Relaxed surfaces of Y5GaTe5 (C2/m)

Miller indices refer to the conventional cell with roughly a = 13.8 Å, b = 6.1 Å, c = 8.6 Å, beta = 108.7°. A slab's termination, or an adsorbate's site, needn't be the most stable one. Unless it was free, the lattice is the bulk crystal's, which may come from another functional.

A (010) slab (4 Ga, 20 Te and 20 Y atoms), relaxed in r2SCAN+rVV10:
44
Lattice="8.5853 0 0 -4.1949 13.0035 0 0 0 24.4522" pbc="T T F"
Te 4.293 0 7.042
Te 4.261 4.189 7.538
Te 0.056 4.275 7.467
Te 4.335 8.729 7.467
Te 0.129 8.815 7.538
Ga 0 0 7.84
Y 2.077 2 7.788
Y 6.546 2.048 7.774
Y -2.155 10.955 7.774
Y 2.314 11.003 7.788
Y 2.195 6.502 7.918
Y 0.123 4.471 10.604
Y 4.252 4.468 10.618
Y 0.138 8.536 10.618
Y 4.268 8.533 10.604
Y 0 0 10.72
Te 6.446 2.256 10.735
Te -2.097 6.502 10.651
Ga 2.195 6.502 10.715
Te -2.055 10.748 10.735
Te 2.221 2.146 10.777
Te 2.169 10.857 10.777
Ga 0 0 13.737
Te 4.335 4.246 13.717
Te -0.026 4.356 13.675
Y 2.195 6.502 13.732
Te 4.417 8.648 13.675
Te 0.056 8.758 13.717
Te 4.293 0 13.801
Y 2.073 2.031 13.848
Y 6.528 2.034 13.834
Y -2.138 10.969 13.834
Y 2.318 10.972 13.848
Y 0 0 16.535
Ga 2.195 6.502 16.612
Y 0.119 4.501 16.665
Y 4.235 4.453 16.678
Y 4.272 8.502 16.665
Y 0.156 8.55 16.678
Te 6.519 2.313 16.914
Te -2.129 10.691 16.914
Te 2.14 2.227 16.986
Te 2.251 10.776 16.986
Te -2.097 6.502 17.41

A (20-1) slab (2 Ga, 10 Te and 10 Y atoms), relaxed in r2SCAN+rVV10 with the first 11 atoms held:
22
Lattice="6.1014 0 0 3.0507 9.1162 0 0 0 24.7273" pbc="T T F"
Te 6.101 3.097 10.799
Y 6.101 6.221 10.839
Y 0 0 10.877
Ga 3.051 0 10.877
Y 3.051 2.895 10.914
Te 3.051 6.019 10.954
Y 3.051 0.002 13.773
Te 3.051 3.009 13.938
Te 6.101 6.008 13.919
Te 6.101 0.01 13.957
Y 3.051 6.015 14.103
Te 6.101 0.124 7.698
Te 3.051 3.026 7.735
Y 6.101 3.175 7.85
Te 6.101 6.11 7.777
Y 6.101 9.077 8.07
Y 3.051 3.149 16.902
Y 6.101 5.954 16.902
Y 3.051 8.921 16.916
Ga 3.051 6.034 16.989
Te 6.101 9.096 17.043
Te 6.101 2.911 17.55

A (001) slab (4 Ga, 20 Te and 20 Y atoms), relaxed in r2SCAN+rVV10:
44
Lattice="7.5099 0 0 -2.5528 11.1506 0 0 0 31.5683" pbc="T T F"
Te 2.406 2.301 7.586
Te 6.175 0.506 8.905
Te 1.079 6.27 8.913
Y 0.168 3.248 9.116
Y 2.454 8.927 9.366
Y 3.603 1.753 10.17
Te 5.018 4.505 10.226
Te -0.11 10.025 10.321
Y -1.332 7.264 10.59
Y 2.48 5.561 11.647
Y 7.466 0.027 11.693
Ga 1.247 2.785 11.719
Ga 3.756 8.341 11.74
Te 4.949 1.14 13.029
Y 6.414 3.806 12.978
Y 1.381 9.423 13.069
Te 0.02 6.667 13.209
Y 2.408 2.266 14.287
Te 3.829 4.975 14.392
Y 4.9 7.841 14.377
Te -1.201 10.552 14.434
Te -0.041 3.316 15.768
Te 2.488 8.95 15.8
Te 3.649 1.714 17.134
Y 5.057 4.425 17.191
Te -1.381 7.291 17.176
Y 0.04 10.001 17.281
Te 2.428 5.599 18.36
Y 1.067 2.843 18.499
Te -2.501 11.126 18.54
Y 3.543 8.461 18.59
Ga 6.201 3.926 19.828
Ga 1.2 9.481 19.849
Y 5.045 1.089 19.875
Y -0.033 6.706 19.921
Y 3.78 5.002 20.978
Te 2.557 2.241 21.247
Te 4.94 7.762 21.342
Y -1.155 10.513 21.399
Y -0.007 3.339 22.202
Y 2.279 9.018 22.452
Te 6.335 0.61 22.663
Te 1.369 5.996 22.655
Te 0.042 9.965 23.982
